Relaxed structures: F-43m InP(110) on C2/c Ba2ZnO3(010)

3 cells of InP(110) on 1 of Ba2ZnO3(010), with [001] along [100]; the film is strained by +2.7% and −3.6% in the plane and +0.7% along its normal. The learned potential PET-MAD placed the film on the substrate, for up to three pairs of terminations. DFT then relaxed up to 6 Å on each side of the interface, with the rest of the substrate held and the rest of the film rigid, and the same atoms of each slab alone.

The interface (32 Ba, 33 In, 48 O, 33 P and 16 Zn atoms), relaxed in r2SCAN+rVV10:
162
Lattice="5.8028 0 0 0.759 12.5339 0 0 0 60.48" pbc="T T F"
Ba 4.804 8.129 7.527
Ba 2.134 10.672 7.526
O 1.474 7.99 7.845
O 5.465 10.808 7.845
Ba 4.388 0.98 8.485
Ba 1.785 5.284 8.486
O 1.618 0.32 8.69
O 4.557 5.946 8.689
O 5.987 3.131 8.926
Zn 1.495 1.993 9.738
Zn 4.681 4.274 9.737
Zn 1.825 8.302 9.75
O 3.471 9.397 9.651
O 3.088 3.132 9.77
Zn 5.116 10.499 9.751
O 1.907 6.648 10.797
O 5.025 12.152 10.798
O 0.571 9.403 10.862
Ba 4.738 7.176 10.989
Ba 2.203 11.625 10.99
O 1.235 1.633 11.717
O 4.941 4.633 11.716
Ba 4.396 1.945 12.043
Ba 1.786 4.323 12.044
Ba 1.842 8.181 13.109
Ba 5.099 10.62 13.109
O 4.442 7.933 13.495
O 2.5 10.868 13.495
O 4.507 0.431 14.316
Ba 1.459 0.943 14.257
Ba 4.723 5.324 14.257
O 1.676 5.836 14.316
O 3.091 3.134 14.357
Zn 4.733 8.314 15.411
O 0.569 9.4 15.401
Zn 2.209 10.487 15.411
Zn 4.353 2.047 15.457
O 0.19 3.134 15.467
Zn 1.829 4.22 15.457
O 3.471 9.4 16.511
O 4.886 6.698 16.552
Ba 1.839 7.21 16.611
Ba 5.103 11.591 16.611
O 2.055 12.103 16.552
O 4.062 1.666 17.373
O 2.12 4.601 17.373
Ba 1.462 1.914 17.759
Ba 4.72 4.353 17.759
Ba 4.743 8.181 18.773
Ba 2.198 10.62 18.773
O 1.54 7.933 19.159
O 5.401 10.868 19.159
Ba 4.361 0.943 19.921
Ba 1.822 5.324 19.921
O 1.605 0.431 19.98
O 0.19 3.134 20.021
O 4.577 5.836 19.98
Zn 1.452 2.047 21.121
O 3.091 3.134 21.131
Zn 4.731 4.22 21.121
Zn 1.831 8.314 21.075
O 3.471 9.4 21.065
Zn 5.11 10.487 21.075
O 1.985 6.698 22.216
O 0.569 9.4 22.175
O 4.957 12.103 22.216
Ba 4.74 7.21 22.275
Ba 2.201 11.591 22.275
O 1.161 1.666 23.037
O 5.022 4.601 23.037
Ba 4.364 1.914 23.424
Ba 1.818 4.353 23.424
Ba 1.861 8.219 24.534
Ba 5.077 10.588 24.532
O 4.481 7.907 24.827
O 2.426 10.876 24.838
Ba 1.474 0.839 25.582
Ba 4.685 5.407 25.593
O 4.472 0.421 25.685
O 3.111 3.161 25.665
O 1.756 5.89 25.87
Zn 1.736 4.156 26.577
Zn 4.357 2.028 26.782
Zn 4.745 8.254 26.844
O 0.595 9.293 26.769
Zn 2.142 10.506 26.838
O 0.231 3.154 27.04
O 3.483 9.434 27.695
O 4.623 6.549 27.83
O 1.916 12.17 27.835
Ba 1.926 7.316 28.22
Ba 5.082 11.553 28.191
O 3.878 1.764 28.603
Ba 1.45 1.812 29.038
Ba 4.611 4.411 29.183
O 2.1 4.653 29.659
P 6.008 7.02 31.53
P 6.288 11.181 31.613
In 1.601 4.849 31.658
P 5.827 2.778 31.812
In 1.573 8.997 32.223
In 1.047 0.607 32.459
P 3.119 4.949 33.776
In 4.805 6.883 33.775
In 4.975 11.077 33.847
In 4.479 2.844 33.924
P 3.43 9.036 33.913
P 2.969 0.727 34.02
P 5.952 2.834 36.01
In 1.75 4.867 35.954
P 6.17 6.988 35.959
In 1.97 8.993 36.02
P 6.432 11.142 35.971
In 1.428 0.65 36.061
P 2.923 0.723 38.09
In 4.502 2.752 38.09
P 3.176 4.901 38.09
In 4.755 6.93 38.09
P 3.429 9.079 38.09
In 5.008 11.108 38.09
In 1.474 0.663 40.186
P 5.951 2.812 40.186
In 1.727 4.841 40.186
P 6.204 6.99 40.186
In 1.98 9.019 40.186
P 6.457 11.168 40.186
P 2.923 0.723 42.282
In 4.502 2.752 42.282
P 3.176 4.901 42.282
In 4.755 6.93 42.282
P 3.429 9.079 42.282
In 5.008 11.108 42.282
In 1.474 0.663 44.378
P 5.951 2.812 44.377
In 1.727 4.841 44.378
P 6.204 6.99 44.377
In 1.98 9.019 44.378
P 6.457 11.168 44.377
P 2.923 0.723 46.473
In 4.502 2.752 46.473
P 3.176 4.901 46.473
In 4.755 6.93 46.473
P 3.429 9.079 46.473
In 5.008 11.108 46.473
In 1.454 0.662 48.534
In 1.707 4.84 48.534
In 1.96 9.018 48.534
P 5.922 2.813 48.59
P 6.175 6.991 48.59
P 6.428 11.169 48.59
P 2.915 0.734 50.64
P 3.168 4.912 50.64
P 3.421 9.09 50.64
In 4.492 2.769 50.736
In 4.745 6.947 50.736
In 4.998 11.125 50.736
In 1.056 0.656 52.327
In 1.309 4.834 52.327
In 1.562 9.012 52.327
P 5.762 2.811 52.978
P 6.015 6.989 52.978
P 6.268 11.167 52.978

The strained slab of F-43m InP(110) alone (33 In and 33 P atoms), relaxed in r2SCAN+rVV10:
66
Lattice="5.8028 0 0 0.759 12.5339 0 0 0 34.56" pbc="T T F"
P 5.773 2.797 6.571
P 6.026 6.975 6.571
P 6.279 11.153 6.571
In 1.07 0.642 7.228
In 1.323 4.82 7.228
In 1.576 8.998 7.228
In 4.518 2.749 8.81
In 4.771 6.927 8.81
In 5.024 11.105 8.81
P 2.934 0.717 8.921
P 3.187 4.895 8.921
P 3.44 9.073 8.921
In 1.469 0.644 11.021
P 5.936 2.796 10.968
In 1.722 4.822 11.021
P 6.189 6.974 10.968
In 1.975 9 11.021
P 6.442 11.152 10.968
P 2.938 0.708 13.088
In 4.517 2.737 13.088
P 3.191 4.885 13.088
In 4.77 6.915 13.088
P 3.443 9.063 13.088
In 5.023 11.093 13.088
In 1.489 0.648 15.184
P 5.965 2.796 15.184
In 1.742 4.826 15.184
P 6.218 6.974 15.184
In 1.995 9.004 15.184
P 6.471 11.152 15.184
P 2.938 0.708 17.28
In 4.517 2.737 17.28
P 3.191 4.885 17.28
In 4.77 6.915 17.28
P 3.443 9.063 17.28
In 5.023 11.093 17.28
In 1.489 0.648 19.376
P 5.965 2.796 19.375
In 1.742 4.826 19.376
P 6.218 6.974 19.375
In 1.995 9.004 19.376
P 6.471 11.152 19.375
P 2.938 0.708 21.471
In 4.517 2.737 21.471
P 3.191 4.885 21.471
In 4.77 6.915 21.471
P 3.443 9.063 21.471
In 5.023 11.093 21.471
In 1.469 0.647 23.532
In 1.722 4.825 23.532
In 1.975 9.003 23.532
P 5.937 2.798 23.588
P 6.19 6.976 23.588
P 6.443 11.154 23.588
P 2.93 0.718 25.638
P 3.183 4.896 25.638
P 3.436 9.074 25.638
In 4.507 2.753 25.734
In 4.76 6.931 25.734
In 5.013 11.109 25.734
In 1.071 0.64 27.325
In 1.324 4.818 27.325
In 1.577 8.996 27.325
P 5.777 2.796 27.976
P 6.029 6.973 27.976
P 6.282 11.151 27.976
